Relaxed structures: Fm-3m NbN(100) on F-43m ScPdSb(100)

4 cells of NbN(100) on 2 of ScPdSb(100), with [01-1] along [001]; the film is strained by +1.6% and +1.6% in the plane and −0.3% along its normal. The learned potential PET-MAD placed the film on the substrate, for up to three pairs of terminations. DFT then relaxed up to 6 Å on each side of the interface, with the rest of the substrate held and the rest of the film rigid, and the same atoms of each slab alone.

The interface (24 N, 24 Nb, 14 Pd, 14 Sb and 14 Sc atoms), relaxed in r2SCAN+rVV10:
90
Lattice="4.4745 4.4745 0 -4.4745 4.4745 0 0 0 48" pbc="T T F"
Pd -2.234 4.467 6.793
Sb 2.239 2.369 7.904
Sb 2.238 6.57 7.908
Sc 0.072 4.474 8.064
Sc 4.404 4.475 8.062
Pd 0.001 2.236 9.591
Pd 0 6.711 9.591
Sc 2.238 2.242 11.127
Sc 2.238 6.709 11.127
Sb -4.474 4.473 11.158
Sb -0.002 4.473 11.159
Pd -2.237 4.474 12.714
Pd 2.237 4.474 12.714
Sc 0 0 14.296
Sb -2.237 2.237 14.296
Sb 2.237 2.237 14.296
Sc 0 4.474 14.296
Pd 0 2.237 15.878
Pd 0 6.712 15.878
Sb 0 0 17.46
Sc -2.237 2.237 17.46
Sc 2.237 2.237 17.46
Sb 0 4.474 17.46
Pd -2.237 4.474 19.042
Pd 2.237 4.474 19.042
Sc 0 0 20.624
Sb -2.237 2.237 20.624
Sb 2.237 2.237 20.624
Sc 0 4.474 20.624
Pd 0 2.237 22.206
Pd 0 6.712 22.206
Sc -2.231 2.235 23.8
Sc 2.234 2.236 23.798
Sb -4.472 4.475 23.772
Sb 0.005 4.473 23.772
Pd -2.231 4.466 25.345
Pd 2.24 4.477 25.351
Sc 0.006 4.548 26.902
Sc 0.01 8.863 26.893
Sb -2.173 6.705 26.973
Sb 2.201 6.712 27.002
Pd 0.051 2.231 28.383
N -0.076 6.656 30.037
N 2.266 4.529 30.077
Nb 2.29 2.355 30.277
Nb 2.062 6.693 30.3
Nb -0.061 8.816 30.347
N -0.042 2.22 30.445
N -2.271 4.43 30.361
Nb 0.107 4.523 30.355
Nb 2.149 4.353 32.324
Nb 0.054 6.732 32.341
N -0.109 4.501 32.442
N 4.385 4.523 32.427
N -2.176 6.583 32.389
N 2.313 6.603 32.4
Nb 0.109 2.302 32.527
Nb -2.358 4.336 32.51
Nb 2.09 2.366 34.603
N 2.329 4.561 34.562
N -0.107 6.623 34.568
Nb 2.099 6.846 34.59
Nb 0.105 8.824 34.64
N -0.142 2.139 34.652
Nb 0.135 4.375 34.659
N -2.139 4.593 34.661
Nb -0.054 2.204 36.773
N 2.184 2.204 36.773
Nb -2.291 4.442 36.773
N -0.054 4.442 36.773
Nb 2.183 4.442 36.773
N 4.421 4.442 36.773
Nb -0.054 6.679 36.773
N 2.184 6.679 36.773
N -0.046 2.214 38.928
N -2.283 4.451 38.928
N 2.191 4.451 38.928
N -0.046 6.688 38.928
Nb 2.192 2.214 39.094
Nb -0.045 4.451 39.094
Nb 4.429 4.451 39.094
Nb 2.192 6.688 39.094
Nb -0.047 2.21 41.014
Nb -2.284 4.447 41.014
Nb 2.19 4.447 41.014
Nb -0.047 6.684 41.014
N 2.192 2.211 41.282
N -0.045 4.448 41.282
N 4.429 4.448 41.282
N 2.192 6.685 41.282

The strained slab of Fm-3m NbN(100) alone (24 N and 24 Nb atoms), relaxed in r2SCAN+rVV10:
48
Lattice="4.4745 4.4745 0 -4.4745 4.4745 0 0 0 25.6" pbc="T T F"
N -0.02 2.156 7.177
N -2.284 4.424 7.185
N 2.19 4.424 7.183
N -0.02 6.632 7.18
Nb -0.068 4.372 7.468
Nb -2.237 6.687 7.47
Nb 2.237 6.686 7.47
Nb -0.069 8.85 7.468
Nb -0.13 2.261 9.46
Nb -2.17 4.298 9.463
Nb 2.305 4.298 9.462
N -4.406 4.502 9.515
N 0.068 4.502 9.515
N -2.366 6.533 9.519
N 2.109 6.533 9.519
Nb -0.13 6.736 9.461
N 0.065 2.081 11.651
Nb -2.154 2.296 11.708
Nb -0.152 4.297 11.703
N -2.371 4.508 11.652
N 2.104 4.508 11.651
N 0.065 6.556 11.652
Nb -2.154 6.77 11.708
Nb -0.153 8.771 11.703
Nb -0.025 2.137 13.841
Nb -2.263 4.375 13.841
N -0.025 4.375 13.841
Nb 2.212 4.375 13.841
N -2.263 6.612 13.841
Nb -0.025 6.612 13.841
N 2.212 6.612 13.841
N -0.025 8.849 13.841
N -0.018 2.147 15.997
N -2.255 4.384 15.997
N 2.22 4.384 15.997
N -0.018 6.621 15.997
Nb -0.017 4.384 16.162
Nb -2.254 6.621 16.162
Nb 2.22 6.621 16.162
Nb -0.017 8.858 16.162
Nb -0.019 2.143 18.082
Nb -2.256 4.38 18.082
Nb 2.219 4.38 18.082
Nb -0.019 6.617 18.082
N -0.017 4.381 18.351
N -2.254 6.618 18.351
N 2.22 6.618 18.351
N -0.017 8.855 18.351
